Relaxed surfaces of Ta4SiC2 (Cmcm)

Miller indices refer to the conventional cell with roughly a = 3.3 Å, b = 10.4 Å, c = 11.1 Å. A slab's termination, or an adsorbate's site, needn't be the most stable one. Unless it was free, the lattice is the bulk crystal's, which may come from another functional.

A (130) slab with CO added as an adsorbate (C17OSi8Ta32), relaxed in RPBE with the first 28 atoms held:
58
Lattice="7.2271 0 0 0 11.1024 0 0 0 23.6612" pbc="T T F"
Si 6.797 8.327 6.004
Ta 2.085 8.327 6.511
C 2.528 6.211 6.716
Ta 4.671 6.786 6.652
Ta 4.671 9.868 6.652
C 2.528 10.442 6.716
C 5.42 0.724 7.082
C 5.42 4.827 7.082
Ta 0.345 5.593 7.148
Ta 0.345 11.061 7.148
Si 1.196 2.776 7.273
Ta 3.329 1.218 7.495
Ta 3.329 4.333 7.495
Ta 5.892 2.776 7.643
Si 4.528 8.327 8.636
Ta 7.067 8.327 8.687
Ta 2.445 6.778 8.967
Ta 2.445 9.875 8.967
C 0.294 6.237 9.187
C 0.294 10.416 9.187
Ta 5.332 5.627 9.401
Ta 5.332 11.027 9.401
C 3.183 0.712 9.597
C 3.183 4.839 9.597
Ta 1.048 1.257 9.856
Ta 1.048 4.294 9.856
Ta 3.679 2.776 10.027
Si 6.204 2.776 10.124
Si 2.243 8.343 11.04
Ta 4.764 8.328 11.129
Ta 0.174 6.808 11.302
Ta 0.164 9.847 11.304
C 5.265 6.258 11.56
C 5.264 10.402 11.565
Ta 3.096 0.02 11.723
Ta 3.114 5.46 11.769
C 0.924 0.686 11.971
C 0.921 4.868 11.975
Ta 5.996 1.239 12.22
Ta 5.999 4.318 12.199
Ta 1.382 2.776 12.469
Si 3.916 2.76 12.527
Ta 2.552 8.332 13.521
Ta 5.125 6.774 13.657
Ta 5.119 9.899 13.668
Si 0.021 8.316 13.868
Ta 0.916 0.087 14.019
Ta 0.886 5.485 14.018
C 3.029 6.29 14.078
C 3.038 10.381 14.068
C 5.997 0.619 14.383
C 5.927 4.888 14.419
Ta 3.777 4.338 14.483
Ta 3.793 1.263 14.606
Ta 6.371 2.791 14.755
Si 1.631 2.841 15.138
C 4.699 2.21 16.201
O 5.561 2.609 16.986

A (130) slab with CO added as an adsorbate (C17OSi8Ta32), relaxed in RPBE with the first 28 atoms held:
58
Lattice="7.2271 0 0 0 11.1024 0 0 0 23.6612" pbc="T T F"
Si 6.797 8.327 6.004
Ta 2.085 8.327 6.511
C 2.528 6.211 6.716
Ta 4.671 6.786 6.652
Ta 4.671 9.868 6.652
C 2.528 10.442 6.716
C 5.42 0.724 7.082
C 5.42 4.827 7.082
Ta 0.345 5.593 7.148
Ta 0.345 11.061 7.148
Si 1.196 2.776 7.273
Ta 3.329 1.218 7.495
Ta 3.329 4.333 7.495
Ta 5.892 2.776 7.643
Si 4.528 8.327 8.636
Ta 7.067 8.327 8.687
Ta 2.445 6.778 8.967
Ta 2.445 9.875 8.967
C 0.294 6.237 9.187
C 0.294 10.416 9.187
Ta 5.332 5.627 9.401
Ta 5.332 11.027 9.401
C 3.183 0.712 9.597
C 3.183 4.839 9.597
Ta 1.048 1.257 9.856
Ta 1.048 4.294 9.856
Ta 3.679 2.776 10.027
Si 6.204 2.776 10.124
Si 2.246 8.327 11.036
Ta 4.765 8.326 11.123
Ta 0.168 6.811 11.303
Ta 0.167 9.84 11.302
C 5.264 6.257 11.559
C 5.262 10.395 11.554
Ta 3.092 0.016 11.727
Ta 3.099 5.527 11.727
C 0.919 0.682 11.969
C 0.928 4.864 11.971
Ta 5.993 1.233 12.191
Ta 5.997 4.314 12.201
Ta 1.391 2.773 12.459
Si 3.925 2.771 12.576
Ta 2.536 8.333 13.514
Ta 5.116 6.773 13.653
Ta 5.114 9.898 13.652
Si 0.012 8.354 13.85
Ta 0.889 0.094 14.018
Ta 0.919 5.453 14.017
C 3.038 6.296 14.067
C 3.02 10.362 14.084
C 5.942 0.656 14.41
C 5.981 4.948 14.396
Ta 3.794 1.194 14.595
Ta 3.821 4.319 14.615
Ta 6.331 2.789 14.66
Si 1.575 2.826 15.104
C 4.209 2.911 16.066
O 4.253 1.86 16.755
